Relaxed crystal structures

K2SrMgSb2 (Pmc21), relaxed in HSEsol:
{"group": "Pmc2_1", "cell": {"a": 4.97, "b": 9.752, "c": 8.157}, "sites": [["K", "2a", 0, 0.159, 0], ["K", "2b", 0.5, 0.0821, 0.3149], ["Sr", "2a", 0, 0.4539, 0.3363], ["Mg", "2b", 0.5, 0.3259, 0.6825], ["Sb", "2a", 0, 0.1911, 0.5921], ["Sb", "2b", 0.5, 0.3923, 0.0478]]}

LiMgSb (F-43m), relaxed in HSEsol:
{"group": "F-43m", "cell": {"a": 6.586}, "sites": [["Li", "4b", 0.5, 0.5, 0.5], ["Mg", "4a", 0, 0, 0], ["Sb", "4c", 0.25, 0.25, 0.25]]}

LiMgP (F-43m), relaxed in HSEsol:
{"group": "F-43m", "cell": {"a": 5.956}, "sites": [["Li", "4b", 0.5, 0.5, 0.5], ["Mg", "4a", 0, 0, 0], ["P", "4c", 0.25, 0.25, 0.25]]}

NaMgP (F-43m), relaxed in HSEsol:
{"group": "F-43m", "cell": {"a": 6.288}, "sites": [["Na", "4b", 0.5, 0.5, 0.5], ["Mg", "4a", 0, 0, 0], ["P", "4c", 0.25, 0.25, 0.25]]}

KMgP (P213), relaxed in HSEsol:
{"group": "P2_13", "cell": {"a": 6.871}, "sites": [["K", "4a", 0.0937, 0.0937, 0.0937], ["Mg", "4a", 0.396, 0.396, 0.396], ["P", "4a", 0.8157, 0.8157, 0.8157]]}

NaMgP (P-43m), relaxed in HSEsol:
{"group": "P-43m", "cell": {"a": 6.33}, "sites": [["Mg", "1a", 0, 0, 0], ["Mg", "3d", 0.5, 0, 0], ["Na", "1b", 0.5, 0.5, 0.5], ["Na", "3c", 0, 0.5, 0.5], ["P", "4e", 0.2319, 0.2319, 0.2319]]}

LiMgP (P-43m), relaxed in HSEsol:
{"group": "P-43m", "cell": {"a": 5.986}, "sites": [["Mg", "1a", 0, 0, 0], ["Mg", "3d", 0.5, 0, 0], ["Li", "1b", 0.5, 0.5, 0.5], ["Li", "3c", 0, 0.5, 0.5], ["P", "4e", 0.2472, 0.2472, 0.2472]]}

KMgP (P-43m), relaxed in HSEsol:
{"group": "P-43m", "cell": {"a": 6.717}, "sites": [["Mg", "1a", 0, 0, 0], ["Mg", "3d", 0.5, 0, 0], ["K", "1b", 0.5, 0.5, 0.5], ["K", "3c", 0, 0.5, 0.5], ["P", "4e", 0.2189, 0.2189, 0.2189]]}

LiMgAs (F-43m), relaxed in HSEsol:
{"group": "F-43m", "cell": {"a": 6.13}, "sites": [["Li", "4b", 0.5, 0.5, 0.5], ["Mg", "4a", 0, 0, 0], ["As", "4c", 0.25, 0.25, 0.25]]}
